Relaxed crystal structures

SrCu(SeO3)2 (C2/c), relaxed in r2SCAN:
{"group": "C2/c", "cell": {"a": 8.007, "b": 5.136, "c": 14.914, "beta": 90.34}, "sites": [["Sr", "4e", 0, 0.0539, 0.25], ["Cu", "4a", 0, 0, 0], ["Se", "8f", 0.1461, 0.4969, 0.4071], ["O", "8f", 0.025, 0.293, 0.0824], ["O", "8f", 0.0494, 0.2059, 0.8957], ["O", "8f", 0.1972, 0.4382, 0.3006]]}

Cu(NO3)2 (P21/c), relaxed in r2SCAN:
{"group": "P2_1/c", "cell": {"a": 5.074, "b": 8.043, "c": 7.458, "beta": 120.38}, "sites": [["Cu", "2a", 0, 0, 0], ["N", "4e", 0.0346, 0.2868, 0.2377], ["O", "4e", 0.1736, 0.199, 0.1696], ["O", "4e", 0.184, 0.4131, 0.3438], ["O", "4e", 0.7798, 0.2559, 0.2052]]}

Cu(NO3)2 (P-1), relaxed in PBEsol:
{"group": "P-1", "cell": {"a": 4.874, "b": 6.513, "c": 7.672, "alpha": 95.63, "beta": 104.6, "gamma": 88.15}, "sites": [["Cu", "1a", 0, 0, 0], ["Cu", "1h", 0.5, 0.5, 0.5], ["N", "2i", 0.1674, 0.7317, 0.2602], ["N", "2i", 0.2562, 0.778, 0.7486], ["O", "2i", 0.0571, 0.8311, 0.632], ["O", "2i", 0.0519, 0.2226, 0.8603], ["O", "2i", 0.1415, 0.5724, 0.3389], ["O", "2i", 0.2834, 0.8299, 0.9176], ["O", "2i", 0.3855, 0.831, 0.299], ["O", "2i", 0.4633, 0.6661, 0.7195]]}

Cu(NO3)2 (P21/c), relaxed in r2SCAN:
{"group": "P2_1/c", "cell": {"a": 4.26, "b": 7.885, "c": 7.585, "beta": 101.12}, "sites": [["Cu", "2a", 0, 0, 0], ["N", "4e", 0.082, 0.2606, 0.7487], ["O", "4e", 0.2204, 0.1715, 0.8807], ["O", "4e", 0.2319, 0.3942, 0.7198], ["O", "4e", 0.8247, 0.2248, 0.6558]]}

Ba2CuZrO5 (P4/mmm), relaxed in PBEsol:
{"group": "P4/mmm", "cell": {"a": 5.717, "c": 4.09}, "sites": [["Ba", "2e", 0, 0.5, 0.5], ["Cu", "1a", 0, 0, 0], ["Zr", "1c", 0.5, 0.5, 0], ["O", "4j", 0.2406, 0.2406, 0], ["O", "1d", 0.5, 0.5, 0.5]]}

Sr2CuTiO5 (P4/mmm), relaxed in r2SCAN:
{"group": "P4/mmm", "cell": {"a": 5.523, "c": 3.768}, "sites": [["Sr", "2e", 0, 0.5, 0.5], ["Cu", "1a", 0, 0, 0], ["Ti", "1c", 0.5, 0.5, 0], ["O", "4j", 0.2461, 0.2461, 0], ["O", "1d", 0.5, 0.5, 0.5]]}
